Relaxed structures: Cmcm TiSi2(010) on P-62m CaAgAs(10-10)

10 cells of TiSi2(010) on 4 of CaAgAs(10-10), with [001] along [1-210]; the film is strained by +0.8% and −3.1% in the plane and +1.1% along its normal. The learned potential PET-MAD placed the film on the substrate, for up to three pairs of terminations. DFT then relaxed up to 6 Å on each side of the interface, with the rest of the substrate held and the rest of the film rigid, and the same atoms of each slab alone.

The interface (48 Ag, 48 As, 48 Ca, 80 Si and 40 Ti atoms), relaxed in r2SCAN+rVV10:
264
Lattice="0 7.1804 0 -17.0567 0 0 0 0 50.4" pbc="T T F"
As -12.792 0.005 6.895
As -8.528 0.005 6.895
As -4.264 0.005 6.895
As 0.001 0.005 6.895
Ca -12.793 2.899 6.983
Ca -8.529 2.899 6.983
Ca -4.265 2.899 6.983
Ca -0.001 2.899 6.983
Ag -14.925 5.588 7.152
Ag -10.661 5.588 7.152
Ag -6.397 5.588 7.152
Ag -2.132 5.588 7.152
Ag -14.93 0.902 8.444
Ag -10.665 0.902 8.444
Ag -6.401 0.902 8.444
Ag -2.137 0.902 8.444
As -14.924 3.571 8.897
As -10.66 3.571 8.897
As -6.396 3.571 8.897
As -2.132 3.571 8.897
Ca -12.794 5.732 9.496
Ca -8.529 5.732 9.496
Ca -4.265 5.732 9.496
Ca -0.001 5.732 9.496
Ca -12.793 2.072 10.54
Ca -8.529 2.072 10.54
Ca -4.265 2.072 10.54
Ca -0.001 2.072 10.54
As -14.925 7.178 11.061
As -10.661 7.178 11.061
As -6.397 7.178 11.061
As -2.133 7.178 11.061
Ag -14.925 4.486 11.549
Ag -10.66 4.486 11.549
Ag -6.396 4.486 11.549
Ag -2.132 4.486 11.549
Ag -14.925 1.798 13.101
Ag -10.66 1.798 13.101
Ag -6.396 1.798 13.101
Ag -2.132 1.798 13.101
As -12.793 3.59 13.101
As -8.528 3.59 13.101
As -4.264 3.59 13.101
As 0 3.59 13.101
Ca -12.793 6.562 13.101
Ca -8.528 6.562 13.101
Ca -4.264 6.562 13.101
Ca 0 6.562 13.101
Ag -14.925 4.486 14.652
Ag -10.66 4.486 14.652
Ag -6.396 4.486 14.652
Ag -2.132 4.486 14.652
As -14.925 0 15.173
As -10.66 0 15.173
As -6.396 0 15.173
As -2.132 0 15.173
Ca -12.793 2.104 15.674
Ca -8.528 2.104 15.674
Ca -4.264 2.104 15.674
Ca 0 2.104 15.674
Ca -12.793 5.695 16.746
Ca -8.528 5.695 16.746
Ca -4.264 5.695 16.746
Ca 0 5.695 16.746
As -14.925 3.59 17.246
As -10.66 3.59 17.246
As -6.396 3.59 17.246
As -2.132 3.59 17.246
Ag -14.925 0.896 17.767
Ag -10.66 0.896 17.767
Ag -6.396 0.896 17.767
Ag -2.132 0.896 17.767
As -12.793 0 19.319
As -8.528 0 19.319
As -4.264 0 19.319
As 0 0 19.319
Ca -12.793 2.971 19.319
Ca -8.528 2.971 19.319
Ca -4.264 2.971 19.319
Ca 0 2.971 19.319
Ag -14.925 5.388 19.319
Ag -10.66 5.388 19.319
Ag -6.396 5.388 19.319
Ag -2.132 5.388 19.319
Ag -14.925 0.896 20.871
Ag -10.66 0.896 20.871
Ag -6.396 0.896 20.871
Ag -2.132 0.896 20.871
As -14.925 3.59 21.392
As -10.66 3.59 21.392
As -6.396 3.59 21.392
As -2.132 3.59 21.392
Ca -12.793 5.695 21.892
Ca -8.528 5.695 21.892
Ca -4.264 5.695 21.892
Ca 0 5.695 21.892
Ca -12.793 2.104 22.964
Ca -8.528 2.104 22.964
Ca -4.264 2.104 22.964
Ca 0 2.104 22.964
As -14.925 0 23.464
As -10.66 0 23.464
As -6.396 0 23.464
As -2.132 0 23.464
Ag -14.925 4.486 23.985
Ag -10.66 4.486 23.985
Ag -6.396 4.486 23.985
Ag -2.132 4.486 23.985
Ag -14.934 1.795 25.524
Ag -10.659 1.815 25.538
Ag -6.385 1.794 25.53
Ag -2.13 1.814 25.476
As -17.05 3.605 25.505
As -12.811 3.584 25.538
As -8.507 3.583 25.542
As -4.268 3.605 25.505
Ca -17.047 6.556 25.506
Ca -12.798 6.57 25.546
Ca -8.52 6.571 25.549
Ca -4.272 6.557 25.509
Ag -10.658 4.542 26.993
Ag -2.13 4.512 27.029
Ag -14.911 4.516 27.063
Ag -6.407 4.518 27.063
As -2.129 7.174 27.503
As -14.942 0.003 27.6
As -10.66 0.022 27.579
As -6.374 0.005 27.61
Ca -4.184 2.094 28.012
Ca -0.064 2.092 28.011
Ca -12.895 2.092 28.148
Ca -8.43 2.088 28.162
Ca -4.236 5.695 29.187
Ca -0.015 5.696 29.175
Ca -12.807 5.676 29.333
Ca -8.515 5.672 29.34
As -10.665 3.634 29.44
As -2.12 3.517 29.639
As -15.078 3.566 29.619
As -6.238 3.571 29.608
Ag -10.678 1.038 29.988
Ag -2.114 0.81 30.086
Ag -15.352 0.925 30.141
Ag -5.942 0.937 30.143
Ti -0.383 3.256 31.743
Si -2.104 5.136 31.691
Ti -3.82 3.253 31.754
Ti -14.089 3.251 31.916
Ti -10.631 3.297 31.881
Ti -7.173 3.253 31.919
Ti -3.842 6.891 32.123
Ti -0.364 6.89 32.12
Ti -14.055 6.847 32.213
Ti -10.632 6.772 32.179
Ti -7.203 6.841 32.214
Si -8.934 1.448 32.378
Si -12.326 1.45 32.396
Si -12.377 5.038 32.489
Si -8.887 5.037 32.487
Si -15.787 5.068 32.511
Si -5.47 5.066 32.521
Si -15.753 1.49 32.622
Si -5.51 1.489 32.624
Si -2.101 1.495 32.558
Si -2.1 3.454 33.806
Si -8.913 3.25 34.05
Si -2.102 6.758 33.977
Si -15.777 3.297 34.118
Si -12.348 3.253 34.054
Si -5.483 3.295 34.124
Si -12.335 6.873 34.125
Si -8.926 6.875 34.121
Si -15.765 6.861 34.177
Si -5.495 6.862 34.181
Ti -3.765 1.51 34.75
Ti -0.437 1.51 34.749
Ti -14.053 1.496 34.773
Ti -10.631 1.5 34.761
Ti -7.208 1.495 34.774
Ti -14.045 5.056 34.765
Ti -10.63 5.052 34.754
Ti -7.216 5.056 34.764
Ti -3.817 5.066 34.791
Ti -0.386 5.066 34.791
Si -14.045 3.278 36.732
Si -10.63 3.278 36.725
Si -7.215 3.278 36.732
Si -3.796 3.282 36.73
Si -0.407 3.283 36.73
Si -14.043 6.872 36.744
Si -10.63 6.872 36.736
Si -7.216 6.872 36.744
Si -3.796 6.877 36.742
Si -0.406 6.877 36.742
Si -15.76 1.492 36.786
Si -12.337 1.492 36.785
Si -8.923 1.492 36.784
Si -5.5 1.492 36.786
Si -2.101 1.497 36.772
Si -15.758 5.074 36.793
Si -12.338 5.069 36.781
Si -8.922 5.069 36.781
Si -5.502 5.074 36.793
Si -2.101 5.076 36.784
Ti -15.747 3.285 38.751
Ti -12.335 3.285 38.751
Ti -8.924 3.285 38.751
Ti -5.513 3.285 38.751
Ti -2.102 3.285 38.751
Ti -15.747 6.875 38.751
Ti -12.335 6.875 38.751
Ti -8.924 6.875 38.751
Ti -5.513 6.875 38.751
Ti -2.102 6.875 38.751
Si -14.042 1.489 39.396
Si -10.63 1.489 39.396
Si -7.219 1.489 39.396
Si -3.808 1.489 39.396
Si -0.397 1.489 39.396
Si -14.042 5.079 39.396
Si -10.63 5.079 39.396
Si -7.219 5.079 39.396
Si -3.808 5.079 39.396
Si -0.397 5.079 39.396
Si -14.044 3.287 40.988
Si -10.632 3.287 40.988
Si -7.221 3.287 40.988
Si -3.81 3.287 40.988
Si -0.398 3.287 40.988
Si -14.044 6.877 40.988
Si -10.632 6.877 40.988
Si -7.221 6.877 40.988
Si -3.81 6.877 40.988
Si -0.398 6.877 40.988
Ti -15.749 1.491 41.529
Ti -12.337 1.491 41.529
Ti -8.926 1.491 41.529
Ti -5.515 1.491 41.529
Ti -2.103 1.491 41.529
Ti -15.749 5.082 41.529
Ti -12.337 5.082 41.529
Ti -8.926 5.082 41.529
Ti -5.515 5.082 41.529
Ti -2.103 5.082 41.529
Si -14.045 1.494 43.578
Si -10.633 1.494 43.578
Si -7.222 1.494 43.578
Si -3.811 1.494 43.578
Si -0.4 1.494 43.578
Si -15.748 3.293 43.552
Si -12.337 3.293 43.552
Si -8.926 3.293 43.552
Si -5.514 3.293 43.552
Si -2.103 3.293 43.552
Si -14.045 5.084 43.578
Si -10.633 5.084 43.578
Si -7.222 5.084 43.578
Si -3.811 5.084 43.578
Si -0.4 5.084 43.578
Si -15.748 6.883 43.552
Si -12.337 6.883 43.552
Si -8.926 6.883 43.552
Si -5.514 6.883 43.552
Si -2.103 6.883 43.552

The strained slab of Cmcm TiSi2(010) alone (80 Si and 40 Ti atoms), relaxed in r2SCAN+rVV10:
120
Lattice="0 7.1804 0 -17.0567 0 0 0 0 25.6" pbc="T T F"
Si -15.74 1.489 6.337
Si -8.915 1.489 6.391
Si -2.066 5.08 6.727
Si -12.345 5.08 6.917
Ti -14.072 3.244 6.98
Ti -7.247 3.248 6.995
Ti -10.609 3.252 6.98
Ti -3.789 3.307 7.025
Ti -0.354 3.258 6.954
Ti -14.072 6.915 6.98
Ti -10.609 6.907 6.98
Ti -7.247 6.911 6.995
Ti -3.789 6.852 7.025
Ti -0.354 6.901 6.954
Si -5.526 5.08 7.336
Si -5.515 1.49 7.39
Si -12.333 1.49 7.492
Si -2.069 1.49 7.478
Si -15.747 5.08 7.529
Si -8.934 5.08 7.513
Si -15.748 3.133 8.906
Si -8.929 3.127 8.894
Si -12.335 3.383 8.936
Si -2.086 3.405 8.908
Si -12.335 6.776 8.937
Si -2.086 6.754 8.908
Si -15.748 7.027 8.906
Si -8.929 7.032 8.894
Si -5.511 3.296 9.005
Si -5.511 6.864 9.005
Ti -13.967 1.49 9.724
Ti -10.704 1.49 9.727
Ti -7.165 1.49 9.733
Ti -3.781 1.49 9.67
Ti -0.467 1.49 9.727
Ti -14.09 5.08 9.69
Ti -10.579 5.08 9.694
Ti -7.243 5.08 9.668
Ti -3.837 5.08 9.722
Ti -0.328 5.08 9.703
Si -15.745 1.49 11.712
Si -12.335 1.49 11.734
Si -8.928 1.49 11.72
Si -5.508 1.49 11.723
Si -2.095 1.49 11.726
Si -14.041 3.286 11.666
Si -10.63 3.287 11.668
Si -7.22 3.285 11.669
Si -3.8 3.285 11.666
Si -0.391 3.284 11.669
Si -15.747 5.08 11.727
Si -12.335 5.08 11.707
Si -8.924 5.08 11.72
Si -5.512 5.08 11.72
Si -2.093 5.08 11.716
Si -14.041 6.873 11.666
Si -10.63 6.873 11.668
Si -7.22 6.875 11.669
Si -3.8 6.875 11.666
Si -0.391 6.875 11.669
Ti -15.745 3.285 13.693
Ti -12.333 3.285 13.693
Ti -8.922 3.285 13.693
Ti -5.511 3.285 13.693
Ti -2.099 3.285 13.693
Ti -15.745 6.875 13.693
Ti -12.333 6.875 13.693
Ti -8.922 6.875 13.693
Ti -5.511 6.875 13.693
Ti -2.099 6.875 13.693
Si -14.04 1.489 14.337
Si -10.628 1.489 14.337
Si -7.217 1.489 14.337
Si -3.806 1.489 14.337
Si -0.394 1.489 14.337
Si -14.04 5.079 14.337
Si -10.628 5.079 14.337
Si -7.217 5.079 14.337
Si -3.806 5.079 14.337
Si -0.394 5.079 14.337
Si -14.041 3.287 15.929
Si -10.63 3.287 15.929
Si -7.219 3.287 15.929
Si -3.807 3.287 15.929
Si -0.396 3.287 15.929
Si -14.041 6.877 15.929
Si -10.63 6.877 15.929
Si -7.219 6.877 15.929
Si -3.807 6.877 15.929
Si -0.396 6.877 15.929
Ti -15.746 1.491 16.471
Ti -12.335 1.491 16.471
Ti -8.924 1.491 16.471
Ti -5.512 1.491 16.471
Ti -2.101 1.491 16.471
Ti -15.746 5.082 16.471
Ti -12.335 5.082 16.471
Ti -8.924 5.082 16.471
Ti -5.512 5.082 16.471
Ti -2.101 5.082 16.471
Si -14.043 1.494 18.519
Si -10.631 1.494 18.519
Si -7.22 1.494 18.519
Si -3.809 1.494 18.519
Si -0.397 1.494 18.519
Si -15.746 3.293 18.494
Si -12.335 3.293 18.494
Si -8.923 3.293 18.494
Si -5.512 3.293 18.494
Si -2.101 3.293 18.494
Si -14.043 5.084 18.519
Si -10.631 5.084 18.519
Si -7.22 5.084 18.519
Si -3.809 5.084 18.519
Si -0.397 5.084 18.519
Si -15.746 6.883 18.494
Si -12.335 6.883 18.494
Si -8.923 6.883 18.494
Si -5.512 6.883 18.494
Si -2.101 6.883 18.494

The interface (48 Ag, 48 As, 48 Ca, 80 Si and 40 Ti atoms), relaxed in r2SCAN+rVV10:
264
Lattice="0 7.1804 0 -17.0567 0 0 0 0 50.4" pbc="T T F"
As -12.792 0.005 6.73
As -8.528 0.005 6.73
As -4.264 0.005 6.73
As 0.001 0.005 6.73
Ca -12.793 2.899 6.818
Ca -8.529 2.899 6.818
Ca -4.265 2.899 6.818
Ca -0.001 2.899 6.818
Ag -14.925 5.588 6.986
Ag -10.661 5.588 6.986
Ag -6.397 5.588 6.986
Ag -2.132 5.588 6.986
Ag -14.93 0.902 8.279
Ag -10.665 0.902 8.279
Ag -6.401 0.902 8.279
Ag -2.137 0.902 8.279
As -14.924 3.571 8.732
As -10.66 3.571 8.732
As -6.396 3.571 8.732
As -2.132 3.571 8.732
Ca -12.794 5.732 9.331
Ca -8.529 5.732 9.331
Ca -4.265 5.732 9.331
Ca -0.001 5.732 9.331
Ca -12.793 2.072 10.374
Ca -8.529 2.072 10.374
Ca -4.265 2.072 10.374
Ca -0.001 2.072 10.374
As -14.925 7.178 10.896
As -10.661 7.178 10.896
As -6.397 7.178 10.896
As -2.133 7.178 10.896
Ag -14.925 4.486 11.383
Ag -10.66 4.486 11.383
Ag -6.396 4.486 11.383
Ag -2.132 4.486 11.383
Ag -14.925 1.798 12.935
Ag -10.66 1.798 12.935
Ag -6.396 1.798 12.935
Ag -2.132 1.798 12.935
As -12.793 3.59 12.935
As -8.528 3.59 12.935
As -4.264 3.59 12.935
As 0 3.59 12.935
Ca -12.793 6.562 12.935
Ca -8.528 6.562 12.935
Ca -4.264 6.562 12.935
Ca 0 6.562 12.935
Ag -14.925 4.486 14.487
Ag -10.66 4.486 14.487
Ag -6.396 4.486 14.487
Ag -2.132 4.486 14.487
As -14.925 0 15.008
As -10.66 0 15.008
As -6.396 0 15.008
As -2.132 0 15.008
Ca -12.793 2.104 15.508
Ca -8.528 2.104 15.508
Ca -4.264 2.104 15.508
Ca 0 2.104 15.508
Ca -12.793 5.695 16.58
Ca -8.528 5.695 16.58
Ca -4.264 5.695 16.58
Ca 0 5.695 16.58
As -14.925 3.59 17.081
As -10.66 3.59 17.081
As -6.396 3.59 17.081
As -2.132 3.59 17.081
Ag -14.925 0.896 17.602
Ag -10.66 0.896 17.602
Ag -6.396 0.896 17.602
Ag -2.132 0.896 17.602
As -12.793 0 19.154
As -8.528 0 19.154
As -4.264 0 19.154
As 0 0 19.154
Ca -12.793 2.971 19.154
Ca -8.528 2.971 19.154
Ca -4.264 2.971 19.154
Ca 0 2.971 19.154
Ag -14.925 5.388 19.154
Ag -10.66 5.388 19.154
Ag -6.396 5.388 19.154
Ag -2.132 5.388 19.154
Ag -14.925 0.896 20.705
Ag -10.66 0.896 20.705
Ag -6.396 0.896 20.705
Ag -2.132 0.896 20.705
As -14.925 3.59 21.226
As -10.66 3.59 21.226
As -6.396 3.59 21.226
As -2.132 3.59 21.226
Ca -12.793 5.695 21.727
Ca -8.528 5.695 21.727
Ca -4.264 5.695 21.727
Ca 0 5.695 21.727
Ca -12.793 2.104 22.799
Ca -8.528 2.104 22.799
Ca -4.264 2.104 22.799
Ca 0 2.104 22.799
As -14.925 0 23.299
As -10.66 0 23.299
As -6.396 0 23.299
As -2.132 0 23.299
Ag -14.925 4.486 23.82
Ag -10.66 4.486 23.82
Ag -6.396 4.486 23.82
Ag -2.132 4.486 23.82
Ag -6.396 1.824 25.339
As -12.789 3.578 25.344
As -0.007 3.58 25.344
Ag -14.927 1.798 25.363
Ag -10.642 1.812 25.364
Ag -2.152 1.813 25.359
As -8.516 3.61 25.358
As -4.276 3.613 25.356
Ca -12.789 6.548 25.351
Ca -0.006 6.549 25.351
Ca -8.534 6.575 25.354
Ca -4.261 6.575 25.351
Ag -14.928 4.479 26.849
Ag -10.667 4.529 26.849
Ag -6.397 4.518 26.9
Ag -2.127 4.527 26.854
As -6.396 0.03 27.363
As -14.929 7.114 27.379
As -10.656 7.169 27.402
As -2.14 7.174 27.396
Ca -12.748 2.05 27.909
Ca -0.061 2.062 27.912
Ca -8.464 2.19 27.957
Ca -4.321 2.196 27.95
Ca -8.52 5.756 29.045
Ca -4.274 5.768 29.038
Ca -17.049 5.617 29.082
Ca -12.811 5.611 29.083
As -14.926 3.391 29.3
As -10.659 3.555 29.373
As -2.149 3.579 29.403
Ag -6.38 0.901 29.813
As -6.387 3.817 29.784
Ag -14.98 0.726 29.859
Ag -10.338 0.895 29.873
Ag -2.448 0.904 29.863
Si -8.238 0.722 31.409
Si -4.519 0.721 31.415
Si -14.888 4.391 31.429
Si -11.456 4.342 31.53
Si -1.26 4.332 31.554
Si -8.051 4.289 31.756
Si -4.681 4.287 31.762
Si -1.118 0.736 31.929
Si -11.588 0.738 31.995
Si -14.878 0.757 32.264
Ti -6.367 2.483 32.322
Ti -6.366 6.147 32.333
Ti -9.819 2.547 32.393
Ti -2.906 2.542 32.378
Ti -16.556 2.591 32.449
Ti -16.569 6.11 32.437
Ti -13.203 6.104 32.444
Ti -9.799 6.123 32.403
Ti -2.922 6.124 32.39
Ti -13.213 2.596 32.456
Si -9.775 0.738 34.329
Si -6.363 0.726 34.278
Si -2.946 0.737 34.317
Si -8.063 2.526 34.348
Si -4.661 2.525 34.342
Si -6.362 4.323 34.318
Si -2.952 4.325 34.344
Si -4.663 6.117 34.346
Si -16.599 0.749 34.403
Si -13.179 0.749 34.411
Si -11.478 2.546 34.402
Si -1.244 2.544 34.389
Si -14.889 2.556 34.438
Si -16.6 4.335 34.373
Si -13.179 4.336 34.378
Si -9.769 4.326 34.352
Si -11.475 6.116 34.414
Si -8.06 6.118 34.354
Si -1.248 6.117 34.402
Si -14.889 6.114 34.455
Ti -14.89 0.735 36.417
Ti -11.47 0.736 36.403
Ti -8.06 0.736 36.384
Ti -4.662 0.736 36.379
Ti -1.252 0.736 36.398
Ti -14.89 4.33 36.434
Ti -11.478 4.329 36.417
Ti -8.062 4.325 36.378
Ti -4.66 4.325 36.374
Ti -1.244 4.328 36.41
Si -16.595 2.532 37.001
Si -13.184 2.532 37.001
Si -9.773 2.532 37.001
Si -6.361 2.532 37.001
Si -2.95 2.532 37.001
Si -16.595 6.122 37.001
Si -13.184 6.122 37.001
Si -9.773 6.122 37.001
Si -6.361 6.122 37.001
Si -2.95 6.122 37.001
Si -16.595 0.737 38.568
Si -13.184 0.737 38.568
Si -9.772 0.737 38.568
Si -6.361 0.737 38.568
Si -2.95 0.737 38.568
Si -16.595 4.327 38.568
Si -13.184 4.327 38.568
Si -9.772 4.327 38.568
Si -6.361 4.327 38.568
Si -2.95 4.327 38.568
Ti -14.889 2.533 39.169
Ti -11.478 2.533 39.169
Ti -8.066 2.533 39.169
Ti -4.655 2.533 39.169
Ti -1.244 2.533 39.169
Ti -14.889 6.123 39.169
Ti -11.478 6.123 39.169
Ti -8.066 6.123 39.169
Ti -4.655 6.123 39.169
Ti -1.244 6.123 39.169
Si -14.888 0.74 41.155
Si -11.476 0.74 41.155
Si -8.065 0.74 41.155
Si -4.654 0.74 41.155
Si -1.242 0.74 41.155
Si -16.594 2.536 41.206
Si -13.182 2.536 41.206
Si -9.771 2.536 41.206
Si -6.36 2.536 41.206
Si -2.948 2.536 41.206
Si -14.888 4.33 41.155
Si -11.476 4.33 41.155
Si -8.065 4.33 41.155
Si -4.654 4.33 41.155
Si -1.242 4.33 41.155
Si -16.594 6.126 41.206
Si -13.182 6.126 41.206
Si -9.771 6.126 41.206
Si -6.36 6.126 41.206
Si -2.948 6.126 41.206
Ti -16.594 0.737 43.147
Ti -13.183 0.737 43.147
Ti -9.771 0.737 43.147
Ti -6.36 0.737 43.147
Ti -2.949 0.737 43.147
Ti -16.594 4.327 43.147
Ti -13.183 4.327 43.147
Ti -9.771 4.327 43.147
Ti -6.36 4.327 43.147
Ti -2.949 4.327 43.147
Si -14.888 2.532 43.775
Si -11.476 2.532 43.775
Si -8.065 2.532 43.775
Si -4.654 2.532 43.775
Si -1.242 2.532 43.775
Si -14.888 6.122 43.775
Si -11.476 6.122 43.775
Si -8.065 6.122 43.775
Si -4.654 6.122 43.775
Si -1.242 6.122 43.775

The strained slab of Cmcm TiSi2(010) alone (80 Si and 40 Ti atoms), relaxed in r2SCAN+rVV10:
120
Lattice="0 7.1804 0 -17.0567 0 0 0 0 25.6" pbc="T T F"
Si -14.891 0.743 6.933
Si -11.48 0.743 6.933
Si -8.069 0.743 6.933
Si -4.657 0.743 6.933
Si -1.246 0.743 6.933
Si -14.891 4.333 6.933
Si -11.48 4.333 6.933
Si -8.069 4.333 6.933
Si -4.657 4.333 6.932
Si -1.246 4.333 6.933
Ti -16.597 2.538 7.413
Ti -13.186 2.538 7.413
Ti -9.774 2.538 7.413
Ti -6.363 2.538 7.413
Ti -2.952 2.538 7.413
Ti -16.597 6.129 7.413
Ti -13.186 6.128 7.413
Ti -9.774 6.129 7.413
Ti -6.363 6.128 7.413
Ti -2.952 6.128 7.413
Si -16.597 0.743 9.372
Si -13.186 0.743 9.372
Si -9.774 0.743 9.372
Si -6.363 0.743 9.372
Si -2.952 0.743 9.372
Si -14.891 2.538 9.42
Si -11.48 2.538 9.42
Si -8.069 2.538 9.42
Si -4.657 2.538 9.42
Si -1.246 2.538 9.42
Si -16.597 4.333 9.372
Si -13.186 4.333 9.372
Si -9.774 4.333 9.372
Si -6.363 4.333 9.372
Si -2.952 4.333 9.372
Si -14.891 6.129 9.42
Si -11.48 6.129 9.42
Si -8.068 6.129 9.42
Si -4.657 6.129 9.42
Si -1.246 6.129 9.42
Ti -14.892 0.743 11.4
Ti -11.48 0.743 11.4
Ti -8.069 0.743 11.4
Ti -4.658 0.743 11.4
Ti -1.246 0.743 11.4
Ti -14.892 4.333 11.4
Ti -11.48 4.333 11.4
Ti -8.069 4.333 11.4
Ti -4.658 4.333 11.4
Ti -1.246 4.333 11.4
Si -16.598 2.538 12.022
Si -13.186 2.538 12.022
Si -9.775 2.538 12.022
Si -6.364 2.538 12.022
Si -2.952 2.538 12.022
Si -16.598 6.128 12.022
Si -13.186 6.128 12.022
Si -9.775 6.128 12.022
Si -6.364 6.128 12.022
Si -2.952 6.128 12.022
Si -16.597 0.743 13.589
Si -13.186 0.743 13.589
Si -9.775 0.743 13.589
Si -6.363 0.743 13.589
Si -2.952 0.743 13.589
Si -16.597 4.333 13.589
Si -13.186 4.333 13.589
Si -9.775 4.333 13.589
Si -6.363 4.333 13.589
Si -2.952 4.333 13.589
Ti -14.891 2.539 14.189
Ti -11.48 2.539 14.189
Ti -8.069 2.539 14.189
Ti -4.657 2.539 14.189
Ti -1.246 2.539 14.189
Ti -14.891 6.129 14.189
Ti -11.48 6.129 14.189
Ti -8.069 6.129 14.189
Ti -4.657 6.129 14.189
Ti -1.246 6.129 14.189
Si -14.89 0.746 16.176
Si -11.479 0.746 16.176
Si -8.067 0.746 16.176
Si -4.656 0.746 16.176
Si -1.245 0.746 16.176
Si -16.596 2.542 16.226
Si -13.185 2.542 16.226
Si -9.773 2.542 16.226
Si -6.362 2.542 16.226
Si -2.951 2.542 16.226
Si -14.89 4.336 16.176
Si -11.479 4.336 16.176
Si -8.067 4.336 16.176
Si -4.656 4.336 16.176
Si -1.245 4.336 16.176
Si -16.596 6.132 16.226
Si -13.185 6.132 16.226
Si -9.773 6.132 16.226
Si -6.362 6.132 16.226
Si -2.951 6.132 16.226
Ti -16.596 0.744 18.167
Ti -13.185 0.744 18.167
Ti -9.774 0.744 18.167
Ti -6.362 0.744 18.167
Ti -2.951 0.744 18.167
Ti -16.596 4.334 18.167
Ti -13.185 4.334 18.167
Ti -9.774 4.334 18.167
Ti -6.362 4.334 18.167
Ti -2.951 4.334 18.167
Si -14.89 2.538 18.795
Si -11.479 2.538 18.795
Si -8.068 2.538 18.795
Si -4.656 2.538 18.795
Si -1.245 2.538 18.795
Si -14.89 6.128 18.795
Si -11.479 6.128 18.795
Si -8.068 6.128 18.795
Si -4.656 6.128 18.795
Si -1.245 6.128 18.795
